Relaxed surfaces of Mn2CrSbO6 (P21/c)

Miller indices refer to the conventional cell with roughly a = 5.2 Å, b = 5.4 Å, c = 9.2 Å, beta = 124.3°. A slab's termination, or an adsorbate's site, needn't be the most stable one. Unless it was free, the lattice is the bulk crystal's, which may come from another functional.

A (101) slab with H added as an adsorbate (12 Cr, 1 H, 24 Mn, 72 O and 12 Sb atoms, net moment 1 μB), relaxed in RPBE with the first 80 atoms held:
121
Lattice="5.4327 0 0 0 26.1592 0 0 0 24.4997" pbc="T T F"
O 0.12 8.395 6.039
O 0.12 21.475 6.039
O 1.069 5.43 6.696
O 1.069 18.51 6.696
O 3.95 5.338 6.819
Mn 5.154 6.757 6.811
Sb 0.037 10.192 6.793
O 3.95 18.418 6.819
Mn 5.154 19.837 6.811
Sb 0.037 23.271 6.793
O 4 2.624 7.184
O 4 15.704 7.184
Cr 5.285 4.102 7.331
Cr 5.285 17.182 7.331
Mn 5.044 0.988 7.549
O 1.033 2.33 7.466
Mn 5.044 14.067 7.549
O 1.033 15.41 7.466
O 3.252 0.241 7.663
O 3.252 13.321 7.663
Mn 2.482 5.361 8.127
O 3.884 10.094 8.063
Mn 2.482 18.44 8.127
O 3.883 23.174 8.063
O 1.246 9.816 8.405
O 0.441 12.634 8.376
O 1.246 22.895 8.405
O 0.441 25.713 8.376
Sb 2.676 1.991 8.562
Sb 2.676 15.07 8.562
O 4.372 7.441 8.721
Mn 2.458 11.706 8.675
O 4.372 20.521 8.721
Mn 2.458 24.786 8.675
Cr 2.787 8.641 8.878
Cr 2.787 21.72 8.878
O 1.727 7.005 9.131
O 1.727 20.084 9.131
O 5.33 4.69 9.184
O 5.33 17.769 9.184
O 2.48 3.764 9.536
O 2.48 16.844 9.536
O 4.398 1.568 9.747
O 4.398 14.647 9.747
Mn 5.199 9.977 10.029
Mn 5.199 23.056 10.029
O 1.663 1.178 10.112
Sb 0.038 6.5 10.145
O 1.663 14.257 10.112
Sb 0.038 19.58 10.145
Cr 0.093 13.048 10.268
Cr 0.093 26.128 10.268
Mn 0.434 3.097 10.391
O 3.908 11.82 10.385
Mn 0.434 16.176 10.391
O 3.909 24.9 10.385
O 3.067 9.19 10.73
O 1.188 11.424 10.69
O 3.067 22.27 10.73
O 1.188 24.504 10.69
O 3.905 6.053 11.31
O 0.351 8.287 11.269
O 3.905 19.133 11.31
O 0.351 21.367 11.269
Mn 3.15 1.301 11.608
O 1.192 5.657 11.615
Mn 3.15 14.38 11.608
O 1.192 18.737 11.615
Cr 2.81 4.429 11.731
Cr 2.81 17.509 11.731
O 4.379 3.22 11.888
Sb 2.754 10.977 11.855
O 4.379 16.3 11.888
Sb 2.754 24.057 11.855
Mn 2.483 7.501 11.971
Mn 2.483 20.58 11.971
O 1.681 2.83 12.252
O 1.681 15.909 12.252
O 5.197 0.634 12.463
O 5.197 13.713 12.463
O 2.617 12.789 12.817
O 2.611 25.868 12.817
O 4.444 10.472 12.865
O 4.456 23.581 12.857
Cr 0.069 8.837 13.121
Cr 0.065 21.949 13.118
Mn 5.175 5.774 13.322
O 1.652 10.039 13.276
Mn 5.073 18.953 13.256
O 1.664 23.117 13.278
Sb 5.392 2.409 13.436
Sb 0.026 15.412 13.429
O 3.157 4.841 13.623
O 3.959 7.663 13.6
O 3.143 18.055 13.578
O 3.916 20.829 13.583
O 1.166 7.378 13.932
Mn 5.209 12.095 13.894
Mn 5.19 25.214 13.88
O 1.114 20.474 13.955
O 0.537 4.157 14.336
Mn 2.327 3.409 14.449
O 3.749 2.067 14.533
O 0.363 17.326 14.506
O 3.898 15.024 14.605
Mn 2.519 16.529 14.565
Cr 2.566 0.296 14.67
Cr 2.606 13.357 14.675
O 1.282 1.773 14.815
O 1.34 14.857 14.824
Sb 2.746 7.269 15.206
Mn 2.426 10.703 15.215
O 1.246 12.147 15.197
Sb 2.719 20.375 15.187
Mn 2.421 23.803 15.216
O 1.225 25.228 15.189
O 3.795 12.011 15.318
H 5.323 17.185 15.346
O 3.778 25.122 15.309
O 2.799 9.054 15.984
O 2.771 22.155 15.991

A (101) slab with H added as an adsorbate (12 Cr, 1 H, 24 Mn, 72 O and 12 Sb atoms, net moment 1 μB), relaxed in RPBE with the first 80 atoms held:
121
Lattice="5.4327 0 0 0 26.1592 0 0 0 24.4997" pbc="T T F"
O 0.12 8.395 6.039
O 0.12 21.475 6.039
O 1.069 5.43 6.696
O 1.069 18.51 6.696
O 3.95 5.338 6.819
Mn 5.154 6.757 6.811
Sb 0.037 10.192 6.793
O 3.95 18.418 6.819
Mn 5.154 19.837 6.811
Sb 0.037 23.271 6.793
O 4 2.624 7.184
O 4 15.704 7.184
Cr 5.285 4.102 7.331
Cr 5.285 17.182 7.331
Mn 5.044 0.988 7.549
O 1.033 2.33 7.466
Mn 5.044 14.067 7.549
O 1.033 15.41 7.466
O 3.252 0.241 7.663
O 3.252 13.321 7.663
Mn 2.482 5.361 8.127
O 3.884 10.094 8.063
Mn 2.482 18.44 8.127
O 3.883 23.174 8.063
O 1.246 9.816 8.405
O 0.441 12.634 8.376
O 1.246 22.895 8.405
O 0.441 25.713 8.376
Sb 2.676 1.991 8.562
Sb 2.676 15.07 8.562
O 4.372 7.441 8.721
Mn 2.458 11.706 8.675
O 4.372 20.521 8.721
Mn 2.458 24.786 8.675
Cr 2.787 8.641 8.878
Cr 2.787 21.72 8.878
O 1.727 7.005 9.131
O 1.727 20.084 9.131
O 5.33 4.69 9.184
O 5.33 17.769 9.184
O 2.48 3.764 9.536
O 2.48 16.844 9.536
O 4.398 1.568 9.747
O 4.398 14.647 9.747
Mn 5.199 9.977 10.029
Mn 5.199 23.056 10.029
O 1.663 1.178 10.112
Sb 0.038 6.5 10.145
O 1.663 14.257 10.112
Sb 0.038 19.58 10.145
Cr 0.093 13.048 10.268
Cr 0.093 26.128 10.268
Mn 0.434 3.097 10.391
O 3.908 11.82 10.385
Mn 0.434 16.176 10.391
O 3.909 24.9 10.385
O 3.067 9.19 10.73
O 1.188 11.424 10.69
O 3.067 22.27 10.73
O 1.188 24.504 10.69
O 3.905 6.053 11.31
O 0.351 8.287 11.269
O 3.905 19.133 11.31
O 0.351 21.367 11.269
Mn 3.15 1.301 11.608
O 1.192 5.657 11.615
Mn 3.15 14.38 11.608
O 1.192 18.737 11.615
Cr 2.81 4.429 11.731
Cr 2.81 17.509 11.731
O 4.379 3.22 11.888
Sb 2.754 10.977 11.855
O 4.379 16.3 11.888
Sb 2.754 24.057 11.855
Mn 2.483 7.501 11.971
Mn 2.483 20.58 11.971
O 1.681 2.83 12.252
O 1.681 15.909 12.252
O 5.197 0.634 12.463
O 5.197 13.713 12.463
O 2.621 12.794 12.818
O 2.601 25.859 12.814
O 4.443 10.478 12.898
O 4.454 23.554 12.857
Cr 0.074 21.916 13.12
Cr 0.117 8.864 13.191
Mn 5.238 5.829 13.338
O 1.689 10.059 13.321
Mn 5.175 18.862 13.318
O 1.669 23.097 13.27
Sb 5.393 2.385 13.447
Sb 5.392 15.495 13.435
O 3.153 17.934 13.618
O 3.961 20.742 13.598
O 3.061 4.912 13.677
O 4.048 7.639 13.69
H 2.335 5.567 13.763
Mn 5.178 12.131 13.878
O 1.166 20.455 13.937
Mn 5.216 25.187 13.879
O 1.325 7.364 13.987
O 0.532 17.25 14.329
O 0.425 4.148 14.364
O 3.756 1.986 14.548
O 3.746 15.171 14.532
Mn 2.321 16.511 14.452
Cr 2.558 0.235 14.674
Mn 2.29 3.304 14.662
Cr 2.567 13.421 14.663
O 1.277 14.882 14.824
O 1.21 1.667 14.852
Mn 2.449 10.808 15.156
O 1.223 12.194 15.17
Sb 2.752 20.325 15.201
Mn 2.45 23.747 15.219
O 1.237 25.155 15.208
Sb 2.876 7.442 15.348
O 3.788 12.124 15.337
O 3.792 25.086 15.295
O 2.956 9.238 16.026
O 2.82 22.104 15.995

A (101) slab (12 Cr, 24 Mn, 72 O and 12 Sb atoms), relaxed in RPBE with the first 80 atoms held:
120
Lattice="5.4327 0 0 0 26.1592 0 0 0 24.4997" pbc="T T F"
O 0.12 8.395 6.039
O 0.12 21.475 6.039
O 1.069 5.43 6.696
O 1.069 18.51 6.696
O 3.95 5.338 6.819
Mn 5.154 6.757 6.811
Sb 0.037 10.192 6.793
O 3.95 18.418 6.819
Mn 5.154 19.837 6.811
Sb 0.037 23.271 6.793
O 4 2.624 7.184
O 4 15.704 7.184
Cr 5.285 4.102 7.331
Cr 5.285 17.182 7.331
Mn 5.044 0.988 7.549
O 1.033 2.33 7.466
Mn 5.044 14.067 7.549
O 1.033 15.41 7.466
O 3.252 0.241 7.663
O 3.252 13.321 7.663
Mn 2.482 5.361 8.127
O 3.884 10.094 8.063
Mn 2.482 18.44 8.127
O 3.883 23.174 8.063
O 1.246 9.816 8.405
O 0.441 12.634 8.376
O 1.246 22.895 8.405
O 0.441 25.713 8.376
Sb 2.676 1.991 8.562
Sb 2.676 15.07 8.562
O 4.372 7.441 8.721
Mn 2.458 11.706 8.675
O 4.372 20.521 8.721
Mn 2.458 24.786 8.675
Cr 2.787 8.641 8.878
Cr 2.787 21.72 8.878
O 1.727 7.005 9.131
O 1.727 20.084 9.131
O 5.33 4.69 9.184
O 5.33 17.769 9.184
O 2.48 3.764 9.536
O 2.48 16.844 9.536
O 4.398 1.568 9.747
O 4.398 14.647 9.747
Mn 5.199 9.977 10.029
Mn 5.199 23.056 10.029
O 1.663 1.178 10.112
Sb 0.038 6.5 10.145
O 1.663 14.257 10.112
Sb 0.038 19.58 10.145
Cr 0.093 13.048 10.268
Cr 0.093 26.128 10.268
Mn 0.434 3.097 10.391
O 3.908 11.82 10.385
Mn 0.434 16.176 10.391
O 3.909 24.9 10.385
O 3.067 9.19 10.73
O 1.188 11.424 10.69
O 3.067 22.27 10.73
O 1.188 24.504 10.69
O 3.905 6.053 11.31
O 0.351 8.287 11.269
O 3.905 19.133 11.31
O 0.351 21.367 11.269
Mn 3.15 1.301 11.608
O 1.192 5.657 11.615
Mn 3.15 14.38 11.608
O 1.192 18.737 11.615
Cr 2.81 4.429 11.731
Cr 2.81 17.509 11.731
O 4.379 3.22 11.888
Sb 2.754 10.977 11.855
O 4.379 16.3 11.888
Sb 2.754 24.057 11.855
Mn 2.483 7.501 11.971
Mn 2.483 20.58 11.971
O 1.681 2.83 12.252
O 1.681 15.909 12.252
O 5.197 0.634 12.463
O 5.197 13.713 12.463
O 2.609 12.787 12.816
O 2.607 25.867 12.815
O 4.445 10.473 12.865
O 4.445 23.554 12.865
Cr 0.072 8.838 13.121
Cr 0.071 21.918 13.121
Mn 5.176 5.769 13.322
O 1.654 10.039 13.277
Mn 5.172 18.849 13.323
O 1.653 23.119 13.277
Sb 5.393 2.406 13.438
Sb 5.393 15.485 13.438
O 3.155 4.843 13.624
O 3.962 7.664 13.596
O 3.156 17.925 13.623
O 3.96 20.744 13.594
O 1.168 7.384 13.937
Mn 5.209 12.114 13.872
O 1.165 20.463 13.939
Mn 5.214 25.192 13.871
O 0.536 4.154 14.339
O 0.537 17.236 14.337
Mn 2.328 16.49 14.448
O 3.751 2.066 14.534
Mn 2.328 3.408 14.452
O 3.749 15.145 14.534
Cr 2.572 0.293 14.669
Cr 2.57 13.373 14.67
O 1.286 1.771 14.814
O 1.285 14.851 14.815
Sb 2.753 7.285 15.206
Mn 2.439 10.723 15.202
O 1.235 12.141 15.193
Sb 2.751 20.363 15.205
Mn 2.442 23.803 15.203
O 1.239 25.221 15.195
O 3.791 12.045 15.299
O 3.795 25.125 15.296
O 2.828 9.081 15.966
O 2.825 22.158 15.967

A (011) slab (12 Cr, 24 Mn, 72 O and 12 Sb atoms, net moment 4 μB), relaxed in r2SCAN+U:
120
Lattice="10.451 0 0 5.1612 9.292 0 0 0 27.4331" pbc="T T F"
Sb 2.472 1.392 7.085
Sb 5.118 6.268 7.185
O 11.706 2.799 7.686
O 6.425 2.976 7.728
O 6.745 9.236 8.041
O 14.464 7.62 8.117
Mn 12.758 4.532 8.158
O 9.347 7.965 8.228
O 12.115 8.926 8.23
Mn 7.941 3.752 8.272
O 4.359 4.791 8.322
O 6.634 6.429 8.367
Mn 9.977 0.3 8.521
O 3.863 1.757 8.489
O 11.894 6.296 8.547
Mn 5.205 0.185 8.645
O 9.639 4.709 8.561
O 8.942 2.139 8.675
Cr 5.229 3.152 9.194
Cr 12.818 7.708 9.243
Cr 7.663 7.901 9.239
Cr 10.476 3.108 9.371
Mn 10.17 6.339 9.393
O 6.826 4.162 9.91
O 12.184 3.881 9.993
O 5.873 1.355 10.117
O 11.05 1.362 10.23
Mn 5.294 6.028 10.216
O 11.188 7.866 10.406
O 13.955 9.055 10.363
O 8.54 6.379 10.494
O 6.151 7.932 10.547
O 8.672 9.175 10.498
Mn 2.653 1.808 10.633
O 13.691 6.369 10.643
Mn 7.939 1.704 10.656
O 4.219 3.66 10.894
O 9.417 3.559 10.965
Sb 2.613 4.688 11.543
Sb 7.903 4.687 11.502
Sb 15.6 9.288 11.543
Sb 5.188 0.001 11.554
O 6.309 5.704 12.089
O 11.517 5.696 12.141
Mn 7.699 7.657 12.349
O 2.021 2.963 12.42
O 7.22 2.976 12.363
Mn 12.918 7.563 12.379
O 6.881 0.223 12.551
O 4.307 1.385 12.613
O 9.461 1.36 12.579
O 1.595 0.244 12.672
Mn 5.167 3.318 12.807
Mn 10.428 3.272 12.814
O 4.515 7.918 12.856
O 9.758 7.941 12.869
O 3.672 5.156 13.148
O 8.87 5.184 13.12
Cr 2.645 1.572 13.717
Cr 7.87 1.572 13.717
Cr 5.225 6.218 13.717
Cr 10.451 6.218 13.717
O 6.779 7.28 14.286
O 12.032 7.252 14.313
O 5.936 4.518 14.578
O 11.144 4.495 14.564
Mn 5.284 9.118 14.626
Mn 10.474 9.164 14.619
O 0.982 1.759 14.82
O 3.695 2.9 14.761
O 6.28 1.784 14.854
O 8.86 2.921 14.882
O 3.268 0.181 15.013
O 8.521 0.168 15.07
Mn 2.752 4.779 15.084
Mn 7.984 4.873 15.054
O 4.142 6.731 15.344
O 9.385 6.74 15.292
Sb 5.302 3.148 15.89
Sb 10.552 3.143 15.879
Sb 7.838 7.747 15.89
Sb 12.999 7.749 15.931
O 6.232 8.776 16.539
O 11.485 8.877 16.468
Mn 2.636 1.335 16.8
Mn 7.802 1.44 16.777
O 7.211 6.067 16.79
O 12.23 3.261 16.935
O 4.3 4.504 16.886
O 12.362 6.056 16.939
O 9.714 4.57 17.027
O 6.947 3.381 17.07
O 4.691 1.782 17.203
Mn 5.157 6.407 17.217
O 9.868 1.789 17.316
O 8.718 8.555 17.44
O 14.076 8.274 17.523
Mn 10.732 6.097 18.04
Cr 5.265 0.036 18.062
Cr 2.788 4.534 18.194
Cr 8.084 4.728 18.19
Cr 5.222 9.284 18.239
O 6.799 1.005 18.758
Mn 10.536 2.959 18.788
O 1.427 1.387 18.944
Mn 5.764 2.843 18.912
O 9.008 6.14 18.886
O 11.263 7.727 18.872
O 3.817 6.007 19.067
O 6.092 7.645 19.111
O 8.787 3.51 19.203
O 11.555 4.47 19.205
Mn 12.961 8.684 19.161
O 6.438 4.816 19.316
Mn 8.144 7.904 19.275
O 3.706 3.2 19.392
O 9.315 0.168 19.705
O 4.035 0.344 19.747
Sb 5.333 6.168 20.248
Sb 2.818 1.752 20.348

A (011) slab (12 Cr, 24 Mn, 72 O and 12 Sb atoms), relaxed in r2SCAN+U with the first 46 atoms held:
120
Lattice="10.451 0 0 5.1612 9.292 0 0 0 27.1551" pbc="T T F"
O 6.212 2.524 11.246
O 11.438 2.524 11.246
Mn 2.525 4.512 11.528
Mn 7.75 4.512 11.528
O 7.162 9.139 11.524
O 12.387 9.139 11.524
O 4.211 7.557 11.726
O 9.436 7.557 11.726
O 6.82 6.422 11.777
O 12.045 6.422 11.777
Mn 5.17 0.187 11.982
Mn 10.395 0.187 11.982
O 4.581 4.831 12.001
O 9.807 4.831 12.001
O 3.596 2.101 12.301
O 8.821 2.101 12.301
Cr 5.225 3.109 12.864
Cr 10.451 3.109 12.864
Cr 7.806 7.755 12.864
Cr 13.032 7.755 12.864
O 6.855 4.117 13.427
O 12.081 4.117 13.427
O 5.87 1.387 13.727
O 11.095 1.387 13.727
Mn 5.281 6.031 13.746
Mn 10.507 6.031 13.746
O 6.176 7.953 14.002
O 11.402 7.953 14.002
O 8.793 9.088 13.951
O 14.018 9.088 13.951
Mn 2.701 1.706 14.199
Mn 7.926 1.706 14.199
O 8.45 6.371 14.203
O 13.676 6.371 14.203
O 4.239 3.694 14.482
O 9.464 3.694 14.482
Sb 0.032 0.017 15.056
Sb 5.258 0.017 15.056
Sb 2.613 4.663 15.056
Sb 7.838 4.663 15.056
O 6.212 5.633 15.631
O 11.438 5.633 15.631
O 2.001 2.956 15.909
O 7.226 2.956 15.909
Mn 7.75 7.621 15.913
Mn 12.976 7.621 15.913
O 4.056 4.909 7.446
O 9.282 4.909 7.446
O 6.77 6.096 7.353
O 11.995 6.096 7.353
Mn 2.748 1.942 7.591
Mn 7.974 1.942 7.591
O 4.698 1.729 7.725
O 9.924 1.729 7.725
O 6.767 3.477 7.661
O 11.992 3.477 7.661
Mn 4.978 6.586 7.732
Mn 10.203 6.586 7.732
O 9.092 8.176 7.797
O 14.318 8.176 7.798
Cr 7.625 4.984 8.321
Cr 12.851 4.983 8.321
Cr 5.174 0.087 8.619
Cr 10.4 0.087 8.619
Mn 5.12 3.348 8.636
Mn 10.346 3.348 8.636
O 1.769 0.826 9.012
O 6.994 0.826 9.012
O 5.794 7.561 9.339
O 11.02 7.561 9.339
O 6.045 4.824 9.615
O 11.271 4.824 9.615
Mn 7.885 8.022 9.626
Mn 13.111 8.022 9.626
O 3.363 3.177 9.66
O 8.589 3.177 9.66
O 3.389 5.991 9.692
O 8.614 5.991 9.692
O 4.186 0.466 10.16
O 9.412 0.466 10.16
Sb 2.604 1.582 10.692
Sb 7.83 1.582 10.692
Sb 5.156 6.205 10.712
Sb 10.382 6.205 10.712
O 4.211 1.377 16.042
O 9.437 1.377 16.042
O 1.687 0.218 16.125
O 6.912 0.218 16.125
Mn 5.194 3.225 16.343
Mn 10.42 3.225 16.343
O 4.564 7.954 16.434
O 9.79 7.955 16.434
O 3.64 5.153 16.633
O 8.866 5.154 16.633
Cr 2.637 1.558 17.274
Cr 7.863 1.558 17.274
Cr 5.169 6.171 17.327
Cr 10.394 6.171 17.327
O 6.65 7.378 17.933
O 11.875 7.378 17.933
O 6.067 1.783 18.058
O 11.293 1.783 18.058
Mn 5.203 8.829 18.166
Mn 10.429 8.829 18.166
O 5.928 4.527 18.261
O 11.153 4.527 18.261
O 3.548 2.988 18.444
O 8.773 2.988 18.444
Mn 7.952 4.952 18.447
Mn 13.177 4.953 18.447
O 3.409 0.154 18.528
O 8.635 0.154 18.527
O 3.946 6.566 18.799
O 9.172 6.566 18.799
Sb 5.287 2.95 19.38
Sb 10.513 2.951 19.38
Sb 7.697 8.014 19.626
Sb 12.922 8.014 19.626
O 5.921 9.013 19.801
O 11.146 9.013 19.801

A (001) slab (8 Cr, 16 Mn, 48 O and 8 Sb atoms), relaxed in r2SCAN+U:
80
Lattice="5.3748 0 0 0 10.451 0 0 0 29.4831" pbc="T T F"
O 2.345 8.417 7.179
O 5.03 9.913 7.175
Mn 0.399 7.981 7.369
Mn 2.985 10.259 7.362
O 1.53 6.212 8.436
O 4.347 6.836 8.44
O 1.718 1.036 8.503
O 4.293 1.715 8.622
Sb 0.006 0.135 8.971
Cr 2.661 7.8 8.955
Cr 2.7 2.582 9.181
Sb 5.361 5.341 9.183
O 1.084 3.724 9.536
O 3.784 4.25 9.545
O 1.031 8.901 9.489
O 3.74 9.473 9.515
O 0.305 0.667 10.906
Mn 5.123 2.708 10.883
Mn 5.049 8.062 10.893
Mn 2.389 10.315 10.918
O 2.967 1.966 10.981
Mn 2.413 5.148 10.958
O 0.272 5.964 11.003
O 2.987 7.179 10.954
O 1.054 3.613 12.335
O 1.07 8.846 12.321
O 3.747 9.433 12.343
O 3.727 4.225 12.371
Cr 0.006 0.008 12.827
Sb 2.689 7.82 12.825
Sb 2.685 2.619 12.864
Cr 5.369 5.234 12.871
O 1.641 1.007 13.325
O 4.321 1.621 13.343
O 1.643 6.219 13.323
O 4.308 6.83 13.385
Mn 2.962 0.063 14.717
O 2.399 3.234 14.748
Mn 2.972 5.296 14.729
O 2.399 8.466 14.713
O 5.087 9.798 14.735
Mn 0.274 2.518 14.767
O 5.087 4.566 14.77
Mn 0.285 7.736 14.754
O 1.633 0.96 16.14
O 1.621 6.201 16.098
O 4.328 1.574 16.158
O 4.33 6.813 16.16
Cr 2.682 7.797 16.612
Sb 5.372 10.413 16.619
Cr 2.694 2.572 16.656
Sb 0.002 5.212 16.658
O 1.06 3.599 17.14
O 1.039 8.806 17.112
O 3.741 9.419 17.148
O 3.757 4.186 17.163
O 0.279 0.615 18.502
O 0.3 5.852 18.53
O 2.959 7.068 18.48
Mn 5.101 7.883 18.525
O 2.992 1.913 18.577
Mn 5.076 2.717 18.565
Mn 2.362 4.97 18.59
Mn 2.435 10.324 18.6
O 1.097 8.782 19.938
O 3.771 9.307 19.948
O 1.053 3.558 19.968
O 3.719 4.131 19.995
Sb 2.674 7.69 20.3
Cr 0.013 10.449 20.302
Sb 2.693 2.446 20.512
Cr 5.349 5.231 20.528
O 1.606 0.865 20.862
O 4.406 1.544 20.98
O 1.66 6.195 21.043
O 4.217 6.819 21.047
Mn 0.297 2.773 22.121
Mn 3.087 5.05 22.114
O 2.343 3.119 22.308
O 5.033 4.615 22.304

A (101) slab (16 Cr, 32 Mn, 96 O and 16 Sb atoms), relaxed in r2SCAN+U:
160
Lattice="5.3748 0 0 0 25.7166 0 0 0 27.3861" pbc="T T F"
O 2.386 12.673 7.349
O 2.386 25.531 7.349
Sb 2.657 1.593 8.024
O 1.525 9.714 8.009
O 4.05 9.664 7.967
Sb 2.657 14.452 8.024
O 4.05 22.522 7.967
O 1.525 22.572 8.009
Mn 2.855 11.039 8.06
Mn 2.855 23.897 8.06
O 4.141 6.997 8.485
Cr 2.781 8.393 8.526
O 4.141 19.855 8.485
Cr 2.781 21.251 8.527
Mn 3.088 5.372 8.773
O 1.649 6.68 8.784
Mn 3.088 18.23 8.773
O 1.649 19.538 8.784
O 4.866 4.656 8.882
O 4.866 17.515 8.883
O 4.259 1.395 9.183
O 4.259 14.253 9.183
Mn 0.065 9.658 9.436
Mn 0.065 22.516 9.437
O 2.281 3.897 9.532
O 2.281 16.756 9.532
O 1.502 1.188 9.62
O 1.502 14.046 9.62
Mn 0.266 3.016 9.816
Mn 0.266 15.874 9.816
Sb 0.033 6.329 9.851
O 3.796 11.629 9.913
Sb 0.033 19.187 9.852
O 3.796 24.487 9.913
Cr 5.372 12.83 9.963
Cr 5.372 25.689 9.963
O 2.916 8.996 10.345
O 2.916 21.854 10.345
O 1.064 11.248 10.38
O 1.064 24.106 10.38
O 3.72 5.92 10.934
O 0.262 8.039 10.868
O 3.72 18.778 10.934
O 0.262 20.898 10.868
Mn 2.917 1.195 11.239
Mn 2.917 14.054 11.239
O 1.031 5.462 11.303
Sb 2.724 10.716 11.331
O 1.031 18.32 11.303
Sb 2.724 23.574 11.331
Cr 2.622 4.32 11.418
Cr 2.622 17.178 11.419
O 4.25 3.126 11.517
O 4.25 15.985 11.517
Mn 2.345 7.442 11.585
Mn 2.345 20.301 11.585
O 5.048 0.538 11.76
O 5.048 13.397 11.76
O 1.591 2.699 11.92
O 1.591 15.557 11.92
O 4.294 10.247 12.435
O 4.294 23.105 12.435
O 2.433 12.358 12.482
O 2.433 25.216 12.481
O 1.631 9.733 12.692
O 1.631 22.592 12.692
Sb 5.33 2.211 12.88
Mn 5.024 5.534 12.903
Cr 5.366 8.663 12.92
Sb 5.33 15.07 12.88
Mn 5.024 18.392 12.903
Cr 5.366 21.522 12.92
Mn 0.32 11.756 13.021
Mn 0.32 24.614 13.021
O 3.721 7.567 13.204
O 3.721 20.425 13.204
O 2.934 4.905 13.369
O 2.934 17.764 13.369
O 1.044 7.071 13.482
O 1.044 19.929 13.482
O 3.731 1.664 13.904
O 3.731 14.522 13.904
O 0.247 3.83 14.017
O 0.247 16.688 14.017
O 1.033 1.168 14.182
O 1.033 14.026 14.182
Mn 3.007 9.837 14.365
Mn 3.007 22.696 14.365
Cr 2.678 0.071 14.466
Mn 2.336 3.201 14.483
Sb 2.643 6.523 14.506
Cr 2.678 12.93 14.466
Mn 2.336 16.059 14.483
Sb 2.643 19.382 14.506
O 4.319 11.86 14.694
O 4.319 24.718 14.694
O 5.121 9.235 14.905
O 5.121 22.093 14.905
O 1.607 11.346 14.951
O 1.607 24.205 14.951
O 4.279 6.036 15.466
O 4.279 18.894 15.467
O 2.361 8.197 15.626
O 2.361 21.055 15.627
Mn 5.032 1.293 15.801
Mn 5.032 14.151 15.801
O 1.562 5.609 15.869
O 1.562 18.467 15.869
Cr 5.31 4.415 15.967
Cr 5.31 17.273 15.968
O 3.719 3.273 16.083
Mn 0.23 7.54 16.147
Sb 0.037 10.877 16.055
O 3.719 16.131 16.083
Mn 0.23 20.398 16.148
Sb 0.037 23.735 16.055
O 2.949 0.696 16.518
O 1.032 2.815 16.452
O 2.949 13.554 16.518
O 1.032 15.673 16.452
O 3.751 10.345 17.006
O 0.228 12.597 17.041
O 3.751 23.203 17.006
O 0.229 25.456 17.041
Cr 2.685 8.763 17.424
Cr 2.685 21.621 17.424
Sb 2.72 2.406 17.535
O 1.109 9.964 17.473
Sb 2.72 15.265 17.535
O 1.109 22.822 17.473
Mn 2.953 5.719 17.57
Mn 2.953 18.577 17.57
O 4.189 7.547 17.766
O 4.189 20.405 17.767
O 4.969 4.838 17.854
Mn 2.752 11.935 17.95
O 4.969 17.696 17.855
Mn 2.752 24.794 17.95
O 1.571 7.34 18.203
O 1.571 20.199 18.203
O 2.178 4.079 18.504
O 2.178 16.937 18.504
O 4.336 2.055 18.602
Mn 0.401 3.363 18.613
O 4.336 14.914 18.602
Mn 0.401 16.221 18.613
Cr 0.094 0.342 18.86
O 1.453 1.738 18.901
Cr 0.094 13.2 18.86
O 1.453 14.596 18.902
Mn 0.168 10.554 19.326
Mn 0.168 23.412 19.326
Sb 5.344 7.141 19.362
O 1.363 11.93 19.419
O 4.213 11.879 19.377
Sb 5.344 20 19.362
O 4.213 24.738 19.377
O 1.363 24.788 19.419
O 5.074 8.92 20.037
O 5.074 21.778 20.037

A (100) slab (8 Cr, 16 Mn, 48 O and 8 Sb atoms), relaxed in r2SCAN+U:
80
Lattice="5.3748 0 0 0 9.1701 0 0 0 31.557" pbc="T T F"
Sb 2.894 7.843 7.222
O 2.323 0.479 7.726
O 0.503 5.103 7.841
O 4.702 7.84 8.037
O 3.598 3.042 8.305
Mn 2.064 4.215 8.3
Mn 0.357 0.486 8.425
O 0.993 2.576 8.682
O 1.987 7.126 8.816
Cr 0.203 6.424 9.204
Cr 2.667 1.687 9.361
Mn 4.986 3.743 9.358
O 3.8 5.215 9.765
O 4.291 0.724 9.854
O 1.562 0.343 10.34
O 1.045 4.878 10.266
Mn 2.97 7.924 10.468
O 2.937 2.846 10.93
O 5.084 7.504 10.868
Sb 2.701 4.718 11.442
Sb 5.331 0.249 11.493
O 2.366 6.618 11.978
O 0.29 2.069 12.077
O 3.611 0.01 12.457
Mn 2.365 1.754 12.638
O 4.289 4.669 12.595
Mn 0.244 6.331 12.59
O 1.629 4.242 13.036
O 0.953 8.74 13.072
Cr 5.352 3.294 13.589
Cr 2.653 7.869 13.625
O 3.702 2.348 14.175
O 4.331 6.972 14.181
Mn 2.947 4.859 14.614
Mn 5.094 0.291 14.666
O 1.028 1.963 14.689
O 1.641 6.552 14.707
O 5.072 4.503 15.223
O 2.967 9.091 15.199
Sb 2.668 1.826 15.781
Sb 5.355 6.394 15.777
O 2.384 3.718 16.335
O 0.28 8.3 16.358
O 4.328 1.669 16.851
Mn 0.26 3.36 16.943
O 3.717 6.258 16.869
Mn 2.407 7.929 16.891
O 1.643 1.249 17.376
O 1.016 5.873 17.382
Cr 5.34 0.351 17.932
Cr 2.665 4.926 17.968
O 4.316 3.979 18.52
O 3.64 8.651 18.485
Mn 5.052 6.467 18.919
Mn 2.932 1.889 18.967
O 1.602 3.552 18.961
O 0.923 8.211 19.1
O 2.978 6.152 19.481
O 5.053 1.602 19.579
Sb 0.014 3.503 20.115
Sb 2.644 7.971 20.065
O 0.249 5.375 20.626
O 2.396 0.717 20.689
Mn 0.282 0.297 21.089
O 4.25 7.879 21.218
O 3.734 3.344 21.292
O 1.604 7.496 21.704
O 1.115 3.005 21.789
Mn 2.297 4.479 22.198
Cr 5.354 6.533 22.196
Cr 2.89 1.797 22.353
O 4.675 1.098 22.742
O 3.679 5.646 22.875
Mn 3.045 7.734 23.133
Mn 4.749 4.005 23.258
O 0.909 5.177 23.251
O 2.015 0.381 23.52
O 3.187 3.118 23.717
O 5.011 7.741 23.831
Sb 0.207 0.377 24.334
